Computed properties of MgLi2SnS4 (P-42m)

MgLi2SnS4 was built from MgAg2SnS4 (P-42m; itself a constructed crystal) by replacing Ag by Li.

How was it computed?
VASP relaxed the cell in HSE06, with PBE PAW potentials (Li_sv, Mg, S, Sn_d), a 520 eV cutoff, Gaussian smearing of 0.02 eV, 25% exact exchange screened at 0.2 1/Å, and energies, forces and stresses corrected to twice the k-points along each axis by r2SCAN's change. That geometry also served for G0W0@r2SCAN (VASP). A copy was also relaxed with r2SCAN (VASP).

Computing times, on virtual CPUs of a shared Intel Xeon server
Method | k-points | One run
HSE06 (VASP) | 3×3×3 | not given
r2SCAN (VASP) | 5×5×5 | not given
rSCAN (GPAW) | 5×5×5 | 2.3 min on 2 CPUs
r2SCANh (VASP) | 3×3×3 | not given
G0W0@r2SCAN (VASP) | 3×3×3 | not given
evGW@r2SCAN (VASP) | 2×2×2 | not given
One run is the wall time to compute the 8-atom cell from scratch, at fixed geometry with those k-points, plus any analysis of its bands, orbitals and charges, which differs between methods. Semilocal runs correct the energies, forces and stresses of HSE06 (VASP) for a coarse k-mesh, and a single run's time leaves them out.

The G0W0@r2SCAN gap is rough, as its basis and k-mesh aren't fully converged. The formation energy's elemental references include the S8 molecule. The HSE06 k-mesh is coarse, which can put its gap about 0.05 eV off.

Where are the atoms?
{"space_group": "P-42m (No. 111)", "abc_angstrom": [5.549, 5.549, 5.72], "angles": [90, 90, 90], "sites": [["Mg", "1b", 0.5, 0.5, 0.5], ["S", "4n", 0.2466, 0.2466, 0.2506], ["Li", "2e", 0, 0.5, 0], ["Sn", "1c", 0, 0, 0.5]]}

What is known of its stability?
At 0 K, PBEsol in the program VASP finds no imaginary vibration at the zone centre.

What does the calculation predict?
Property | HSE06 | G0W0@r2SCAN | r2SCAN
Band gap (eV) | 2.99 | 3.76 | 2.27
Formation energy (eV/atom) | −1.141 | n/a | −1.227
Volume per atom (Å³) | 22.02 | n/a | 22.01
Harmonic-mean hole mass (m_e) | 0.77 | n/a | n/a

In HSE06 the gap is direct; the valence edge is mainly S p; the conduction edge is mainly Sn s, S p and S s. evGW@r2SCAN tends to overestimate gaps. The self-consistent evGW@r2SCAN in the program VASP gives a band gap of 4.28 eV.